Relaxed structures from a DFT study of these cases:
- the reaction NH2* + BuPO3H2 → O2P(OH)Bu* + NH3 (BuPO3H2 = butylphosphonic acid) on AlN(0001), with NH2 on three in four of the top Al atoms and NH3 on the rest
- the reaction BuPO3H2 → PC4H10O3* + H* (BuPO3H2 = butylphosphonic acid) on AlN(0001), with NH2 on three in four of the top Al atoms and NH3 on the rest
- butylphosphonic acid adsorbed on AlN(0001), with NH2 on three in four of the top Al atoms and NH3 on the rest

They can include metastable forms and reference structures, such as a clean host or a free molecule. Learned potentials proposed many of the starting structures, and made any amorphous part.

A slab (Al48H36N60), relaxed in r2SCAN+rVV10 with the first 57 atoms held:
144
Lattice="10.7517 0 0 -5.3759 9.3113 0 0 0 35" pbc="T T F"
H 1.787 0.009 6
H -0.886 1.552 6
H 1.786 3.095 6
H 7.163 3.113 6
H 4.49 4.656 6
H 1.787 6.216 6
H 7.163 6.199 6
H -0.885 7.759 6
H 1.787 9.303 6
N 7.169 0.002 7.022
N 4.48 1.552 7.023
N 9.854 1.552 7.022
N 1.793 3.106 7.022
N 7.169 3.103 7.022
N -0.896 4.656 7.023
N 4.478 4.656 7.022
N -3.583 6.209 7.023
N 1.793 6.206 7.022
N -0.897 7.76 7.023
N 4.48 7.759 7.023
N -3.583 9.31 7.023
Al 3.621 0.063 7.587
Al 0.896 1.552 7.617
Al 6.199 1.552 7.587
Al 3.62 3.041 7.587
Al -1.755 3.167 7.587
Al 0.823 4.656 7.587
Al 6.272 4.656 7.617
Al -1.755 6.144 7.587
Al 3.62 6.271 7.587
Al 0.896 7.76 7.617
Al 6.199 7.759 7.587
Al 3.621 9.248 7.587
N 3.584 0 9.482
N 8.96 0 9.482
N 0.896 1.552 9.482
N 6.272 1.552 9.482
N -1.792 3.104 9.482
N 3.584 3.104 9.482
N 0.896 4.656 9.482
N 6.272 4.656 9.482
N -1.792 6.207 9.482
N 3.584 6.207 9.482
N -4.48 7.759 9.482
N 0.896 7.759 9.482
Al 1.792 0 10.07
Al 7.168 0 10.07
Al -0.896 1.552 10.07
Al 4.48 1.552 10.07
Al 1.792 3.104 10.07
Al 7.168 3.104 10.07
Al -0.896 4.656 10.07
Al 4.48 4.656 10.07
Al -3.584 6.207 10.07
Al 1.792 6.207 10.07
Al -0.896 7.759 10.07
Al 4.48 7.759 10.07
N 1.789 0.006 11.948
N 1.788 3.1 11.948
N 4.485 4.654 11.948
N 1.791 6.213 11.948
N 7.164 6.202 11.948
N -0.89 7.759 11.948
N 7.165 -0.001 11.954
N -0.894 1.55 11.954
N 4.481 1.553 11.957
N 7.168 3.106 11.954
N -0.896 4.654 11.957
N 4.478 7.76 11.957
Al 8.955 0.003 12.571
Al 0.894 1.553 12.583
Al 6.276 1.554 12.571
Al 3.578 3.108 12.559
Al 8.959 3.098 12.571
Al 0.902 4.658 12.559
Al 6.272 4.654 12.583
Al -1.795 6.212 12.556
Al 3.583 6.201 12.559
Al -4.475 7.759 12.556
Al 0.898 7.76 12.583
Al -1.795 9.307 12.556
N 3.572 3.107 14.438
N 0.904 4.664 14.438
N -1.795 6.214 14.431
N 3.586 6.196 14.438
N -4.473 7.758 14.431
N -1.796 9.306 14.431
N 0.892 1.554 14.463
N 6.272 1.56 14.46
N -1.785 3.1 14.46
N 6.272 4.652 14.464
N 0.899 7.761 14.463
N 3.577 9.307 14.46
Al 4.467 1.55 14.976
Al -0.891 4.667 14.976
Al 4.487 7.749 14.976
Al 7.156 0.002 15.091
Al 9.859 1.541 15.091
Al 1.781 3.107 15.073
Al 7.175 3.112 15.091
Al 4.482 4.645 15.073
Al -3.583 6.21 15.069
Al 1.799 6.215 15.073
Al -0.899 7.759 15.07
Al -3.582 9.309 15.07
N 7.025 0.046 16.938
N 1.824 0.055 16.929
N 9.886 1.405 16.938
N 4.372 1.56 16.913
N 1.674 3.138 16.935
N 7.276 3.205 16.938
N 4.507 4.538 16.935
N -0.836 4.743 16.912
N 7.104 6.209 16.929
N 1.879 6.292 16.934
N -0.865 7.705 16.929
N 4.527 7.664 16.913
H 0.938 0.463 17.229
H 3.484 1.097 17.189
H 4.395 2.546 17.226
H 0.005 4.228 17.226
H 7.193 5.238 17.229
H -0.792 5.743 17.19
H 5.373 7.128 17.19
H 3.662 7.19 17.227
H -0.067 8.268 17.227
H 5.159 1.034 17.296
H 1.647 2.202 17.326
H -1.687 4.325 17.294
H 5.329 4.987 17.327
H 1.083 6.784 17.326
H 4.587 8.609 17.294
H 7.149 0.937 17.396
H 9.05 1.072 17.395
H 7.979 2.649 17.403
H 2.48 3.556 17.385
H 3.74 5.026 17.383
H 1.836 5.384 17.384
H -2.869 6.669 17.386
H -1.652 8.148 17.388
H -3.542 8.463 17.387
H -0.418 2.099 17.521
H 6.449 3.253 17.518
H 2.027 8.623 17.522

A slab (Al48C4H44N59O3P), relaxed in r2SCAN+rVV10 with the first 57 atoms held:
159
Lattice="10.7517 0 0 -5.3759 9.3113 0 0 0 35" pbc="T T F"
H 1.787 0.009 6
H -0.886 1.552 6
H 1.786 3.095 6
H 7.163 3.113 6
H 4.49 4.656 6
H 1.787 6.216 6
H 7.163 6.199 6
H -0.885 7.759 6
H 1.787 9.303 6
N 7.169 0.002 7.022
N 4.48 1.552 7.023
N 9.854 1.552 7.022
N 1.793 3.106 7.022
N 7.169 3.103 7.022
N -0.896 4.656 7.023
N 4.478 4.656 7.022
N -3.583 6.209 7.023
N 1.793 6.206 7.022
N -0.897 7.76 7.023
N 4.48 7.759 7.023
N -3.583 9.31 7.023
Al 3.621 0.063 7.587
Al 0.896 1.552 7.617
Al 6.199 1.552 7.587
Al 3.62 3.041 7.587
Al -1.755 3.167 7.587
Al 0.823 4.656 7.587
Al 6.272 4.656 7.617
Al -1.755 6.144 7.587
Al 3.62 6.271 7.587
Al 0.896 7.76 7.617
Al 6.199 7.759 7.587
Al 3.621 9.248 7.587
N 3.584 0 9.482
N 8.96 0 9.482
N 0.896 1.552 9.482
N 6.272 1.552 9.482
N -1.792 3.104 9.482
N 3.584 3.104 9.482
N 0.896 4.656 9.482
N 6.272 4.656 9.482
N -1.792 6.207 9.482
N 3.584 6.207 9.482
N -4.48 7.759 9.482
N 0.896 7.759 9.482
Al 1.792 0 10.07
Al 7.168 0 10.07
Al -0.896 1.552 10.07
Al 4.48 1.552 10.07
Al 1.792 3.104 10.07
Al 7.168 3.104 10.07
Al -0.896 4.656 10.07
Al 4.48 4.656 10.07
Al -3.584 6.207 10.07
Al 1.792 6.207 10.07
Al -0.896 7.759 10.07
Al 4.48 7.759 10.07
N 1.797 0.006 11.947
N -0.89 1.548 11.948
N 1.79 3.105 11.949
N 4.482 4.651 11.945
N 7.165 6.206 11.945
N 1.785 9.308 11.95
N 4.484 1.55 11.964
N 7.163 3.103 11.955
N -0.897 4.656 11.955
N 1.786 6.218 11.953
N -0.888 7.756 11.955
N 4.48 7.762 11.958
Al 8.948 0.006 12.559
Al 6.278 1.544 12.578
Al 0.901 1.552 12.575
Al 3.579 3.105 12.567
Al 8.961 3.097 12.551
Al 0.9 4.661 12.563
Al 6.268 4.66 12.57
Al -1.798 6.211 12.564
Al 3.58 6.199 12.552
Al -4.469 7.764 12.555
Al 0.897 7.767 12.6
Al -1.789 9.302 12.569
N 8.939 0.002 14.439
N 0.904 1.552 14.446
N 3.575 3.098 14.449
N 8.963 3.093 14.427
N 0.895 4.671 14.445
N 6.265 4.663 14.444
N -1.811 6.202 14.446
N 3.587 6.195 14.424
N -4.469 7.774 14.434
N -1.781 9.295 14.45
N 6.288 1.54 14.48
N 0.903 7.781 14.493
Al 4.483 7.756 14.932
Al 4.481 1.543 14.99
Al 7.18 3.127 15.033
Al -0.903 4.652 14.97
Al 1.805 0.011 15.079
Al -0.885 1.539 15.059
Al 1.775 3.109 15.078
Al 4.473 4.649 15.076
Al 1.806 6.217 15.083
Al 7.145 6.214 15.075
Al -0.895 7.737 15.099
Al 1.81 9.308 15.135
N 4.427 7.832 16.836
N 1.92 0.138 16.917
O 7.312 0.12 16.945
N -0.772 1.389 16.884
N 4.338 1.606 16.909
N 7.1 3.123 16.911
N 1.598 3.227 16.915
N 4.478 4.543 16.92
N -0.966 4.561 16.905
N 6.946 6.261 16.917
N 1.891 6.362 16.905
N -0.888 7.521 16.921
H 6.637 2.221 16.98
H 3.356 1.314 17.077
H 3.5 7.479 17.114
H 4.537 8.835 17.092
H 4.455 2.586 17.2
H 6.335 3.751 17.17
H -0.148 3.999 17.188
H -1.818 4.092 17.229
H 5.17 7.256 17.235
H -0.042 1.986 17.257
H 1.754 4.13 17.34
H -0.88 5.517 17.274
H -1.775 7.237 17.316
H 9.159 1.552 17.445
H 3.63 4.316 17.416
H 5.009 5.232 17.435
H 1.05 6.652 17.389
H -3.641 7.153 17.364
H -2.793 8.893 17.44
H 1.087 0.305 17.464
H 1.899 2.494 17.542
H 7.275 5.534 17.537
H 2.482 5.808 17.501
H 4.886 1.008 17.554
H -0.453 8.157 17.586
H 7.591 2.351 18.332
P 7.1 0.223 18.495
O 5.651 0.109 18.832
H 2.655 7.393 18.946
O 7.756 1.583 18.971
H 4.603 9.258 19.053
H 4.906 6.778 19.496
C 2.675 8.347 19.472
H -3.9 8.361 19.709
C 4.101 8.737 19.872
C 4.936 7.533 20.293
H 2.057 8.206 20.363
C -4.369 7.903 20.585
H 9.434 0.153 20.687
H -3.775 7.032 20.864
H 4.484 7.058 21.17
H -4.304 8.627 21.401

A slab (Al48C4H47N60O3P), relaxed in r2SCAN+rVV10 with the first 57 atoms held:
163
Lattice="10.7517 0 0 -5.3759 9.3113 0 0 0 35" pbc="T T F"
H 1.787 0.009 6
H -0.886 1.552 6
H 1.786 3.095 6
H 7.163 3.113 6
H 4.49 4.656 6
H 1.787 6.216 6
H 7.163 6.199 6
H -0.885 7.759 6
H 1.787 9.303 6
N 7.169 0.002 7.022
N 4.48 1.552 7.023
N 9.854 1.552 7.022
N 1.793 3.106 7.022
N 7.169 3.103 7.022
N -0.896 4.656 7.023
N 4.478 4.656 7.022
N -3.583 6.209 7.023
N 1.793 6.206 7.022
N -0.897 7.76 7.023
N 4.48 7.759 7.023
N -3.583 9.31 7.023
Al 3.621 0.063 7.587
Al 0.896 1.552 7.617
Al 6.199 1.552 7.587
Al 3.62 3.041 7.587
Al -1.755 3.167 7.587
Al 0.823 4.656 7.587
Al 6.272 4.656 7.617
Al -1.755 6.144 7.587
Al 3.62 6.271 7.587
Al 0.896 7.76 7.617
Al 6.199 7.759 7.587
Al 3.621 9.248 7.587
N 3.584 0 9.482
N 8.96 0 9.482
N 0.896 1.552 9.482
N 6.272 1.552 9.482
N -1.792 3.104 9.482
N 3.584 3.104 9.482
N 0.896 4.656 9.482
N 6.272 4.656 9.482
N -1.792 6.207 9.482
N 3.584 6.207 9.482
N -4.48 7.759 9.482
N 0.896 7.759 9.482
Al 1.792 0 10.07
Al 7.168 0 10.07
Al -0.896 1.552 10.07
Al 4.48 1.552 10.07
Al 1.792 3.104 10.07
Al 7.168 3.104 10.07
Al -0.896 4.656 10.07
Al 4.48 4.656 10.07
Al -3.584 6.207 10.07
Al 1.792 6.207 10.07
Al -0.896 7.759 10.07
Al 4.48 7.759 10.07
N 1.79 0.007 11.945
N 7.162 6.202 11.946
N -0.889 7.758 11.946
N -0.892 1.549 11.952
N 4.481 1.554 11.959
N 1.787 3.103 11.952
N 7.169 3.108 11.952
N -0.894 4.654 11.959
N 4.483 4.652 11.951
N 1.793 6.212 11.952
N 4.477 7.758 11.958
N 1.787 9.31 11.952
Al 8.953 0.004 12.566
Al 0.895 1.554 12.582
Al 6.279 1.555 12.568
Al 3.575 3.107 12.567
Al 8.96 3.097 12.568
Al 0.903 4.662 12.568
Al 6.271 4.653 12.581
Al -1.797 6.212 12.551
Al 3.584 6.198 12.567
Al -4.474 7.762 12.551
Al 0.899 7.76 12.584
Al -1.793 9.305 12.552
N -1.803 6.213 14.426
N -4.471 7.768 14.425
N -1.791 9.299 14.426
N 3.573 9.309 14.45
N 0.896 1.554 14.461
N 6.276 1.563 14.454
N -1.782 3.096 14.453
N 3.564 3.1 14.453
N 0.901 4.675 14.453
N 6.27 4.652 14.46
N 3.595 6.192 14.454
N 0.899 7.759 14.463
Al 4.474 1.544 14.967
Al -0.9 4.666 14.97
Al 4.488 7.759 14.964
Al 1.8 0.004 15.06
Al 7.157 0.005 15.097
Al 9.86 1.538 15.09
Al 1.767 3.111 15.086
Al 7.179 3.112 15.09
Al 4.485 4.632 15.084
Al 1.807 6.225 15.09
Al 7.159 6.212 15.054
Al -0.896 7.752 15.061
N 7.027 0.045 16.933
N 1.862 0.092 16.926
N 9.876 1.369 16.935
N 4.406 1.484 16.894
N 1.574 3.163 16.928
N 7.293 3.223 16.937
N 4.534 4.448 16.931
N -0.946 4.75 16.903
N 7.051 6.237 16.916
N 1.941 6.354 16.933
N -0.886 7.66 16.925
N 4.575 7.752 16.895
H 1.008 0.558 17.232
H 5.171 0.898 17.243
H 3.5 1.055 17.176
H -1.842 4.344 17.208
H 7.081 5.271 17.24
H -0.89 5.751 17.183
H 5.408 7.195 17.173
H 4.679 8.727 17.205
H 4.506 2.438 17.254
H -0.165 4.201 17.272
H -2.887 6.663 17.348
H 3.701 7.36 17.259
H -0.044 8.129 17.257
H -1.635 8.203 17.343
H 9.017 1.077 17.38
H 7.919 2.604 17.429
H 6.427 3.327 17.449
H 1.776 4.03 17.407
H 3.671 4.208 17.397
H 2.596 5.748 17.407
H -3.553 8.5 17.386
H 7.096 0.89 17.478
H -0.409 2.078 17.486
H 1.859 2.387 17.51
H 5.046 5.108 17.502
H 1.143 6.5 17.537
H 1.922 8.555 17.486
H 6.489 6.971 19.338
H -1.694 7.094 19.339
H 5.164 9.099 19.632
O 5.037 0.355 19.717
H -3.055 9.127 19.788
O 0.832 7.473 20.09
H 5.003 1.171 20.228
H 4.272 7.682 20.192
C 6.428 7.47 20.312
C -1.789 7.481 20.359
C 5.153 8.302 20.382
H 1.69 7.65 20.498
C -3.066 8.31 20.519
P -0.303 8.41 20.724
H -1.788 6.625 21.04
H 6.396 6.677 21.067
H 5.033 8.768 21.363
H -3.086 8.77 21.513
O -0.078 8.821 22.114

A slab (Al48H36N60), relaxed in r2SCAN+rVV10 with the first 57 atoms held:
144
Lattice="10.7517 0 0 -5.3759 9.3113 0 0 0 35" pbc="T T F"
H 1.787 0.009 6
H -0.886 1.552 6
H 1.786 3.095 6
H 7.163 3.113 6
H 4.49 4.656 6
H 1.787 6.216 6
H 7.163 6.199 6
H -0.885 7.759 6
H 1.787 9.303 6
N 7.169 0.002 7.022
N 4.48 1.552 7.023
N 9.854 1.552 7.022
N 1.793 3.106 7.022
N 7.169 3.103 7.022
N -0.896 4.656 7.023
N 4.478 4.656 7.022
N -3.583 6.209 7.023
N 1.793 6.206 7.022
N -0.897 7.76 7.023
N 4.48 7.759 7.023
N -3.583 9.31 7.023
Al 3.621 0.063 7.587
Al 0.896 1.552 7.617
Al 6.199 1.552 7.587
Al 3.62 3.04 7.587
Al -1.755 3.167 7.587
Al 0.823 4.656 7.587
Al 6.272 4.656 7.617
Al -1.755 6.144 7.587
Al 3.62 6.271 7.587
Al 0.896 7.76 7.617
Al 6.199 7.759 7.587
Al 3.621 9.248 7.587
N 3.584 0 9.482
N 8.96 0 9.482
N 0.896 1.552 9.482
N 6.272 1.552 9.482
N -1.792 3.104 9.482
N 3.584 3.104 9.482
N 0.896 4.656 9.482
N 6.272 4.656 9.482
N -1.792 6.208 9.482
N 3.584 6.208 9.482
N -4.48 7.759 9.482
N 0.896 7.759 9.482
Al 1.792 0 10.07
Al 7.168 0 10.07
Al -0.896 1.552 10.07
Al 4.48 1.552 10.07
Al 1.792 3.104 10.07
Al 7.168 3.104 10.07
Al -0.896 4.656 10.07
Al 4.48 4.656 10.07
Al -3.584 6.208 10.07
Al 1.792 6.208 10.07
Al -0.896 7.759 10.07
Al 4.48 7.759 10.07
N 1.791 0.006 11.948
N -0.889 1.552 11.947
N 7.165 3.109 11.947
N 7.164 6.204 11.948
N -0.891 7.758 11.948
N 1.789 9.306 11.947
N 4.478 1.553 11.957
N 1.79 3.103 11.954
N -0.894 4.657 11.957
N 4.482 4.654 11.954
N 1.793 6.21 11.954
N 4.48 7.757 11.957
Al 8.957 0.005 12.555
Al 0.898 1.553 12.583
Al 6.277 1.552 12.555
Al 3.58 3.107 12.571
Al 8.957 3.099 12.555
Al 0.901 4.658 12.571
Al 6.27 4.657 12.583
Al -1.797 6.212 12.559
Al 3.584 6.202 12.571
Al -4.473 7.762 12.56
Al 0.896 7.758 12.582
Al -1.793 9.304 12.559
N 8.957 0.007 14.431
N 6.279 1.551 14.431
N 8.955 3.098 14.431
N -1.803 6.211 14.437
N -4.471 7.767 14.438
N -1.789 9.3 14.437
N 0.899 1.554 14.463
N 3.577 3.1 14.46
N 0.895 4.664 14.459
N 6.268 4.657 14.463
N 3.591 6.204 14.46
N 0.896 7.756 14.462
Al 4.488 1.542 14.976
Al -0.909 4.654 14.975
Al 4.485 7.772 14.976
Al 1.8 0.008 15.073
Al 7.169 0.002 15.07
Al 9.853 1.552 15.069
Al 1.781 3.107 15.091
Al 7.169 3.102 15.07
Al 4.483 4.645 15.092
Al 1.799 6.216 15.09
Al 7.158 6.21 15.073
Al -0.893 7.749 15.072
N 7.106 0 16.93
N 1.884 0.083 16.934
N 4.526 1.456 16.912
N 9.886 1.497 16.929
N 1.65 3.152 16.937
N 7.201 3.156 16.929
N 4.514 4.513 16.939
N -1.002 4.665 16.912
N 7.053 6.243 16.935
N 1.905 6.305 16.936
N -0.867 7.641 16.933
N 4.542 7.851 16.913
H 5.37 0.918 17.19
H 3.66 0.983 17.226
H -0.068 2.059 17.229
H 6.316 3.567 17.229
H -1.889 4.2 17.189
H -0.98 5.651 17.225
H 5.385 7.339 17.227
H 1.817 8.339 17.229
H 4.584 8.852 17.187
H 1.091 0.578 17.33
H 4.589 2.4 17.296
H -0.214 4.14 17.296
H 7.024 5.308 17.329
H 3.695 7.433 17.3
H -0.04 8.076 17.328
H 7.887 0.457 17.386
H 9.098 1.944 17.384
H 7.205 2.25 17.383
H 1.78 4.045 17.39
H 3.683 4.176 17.404
H 2.625 5.754 17.382
H -2.888 6.659 17.38
H -1.629 8.138 17.381
H -3.537 8.486 17.381
H 2.03 2.42 17.523
H 4.966 5.204 17.521
H 1.087 6.333 17.529
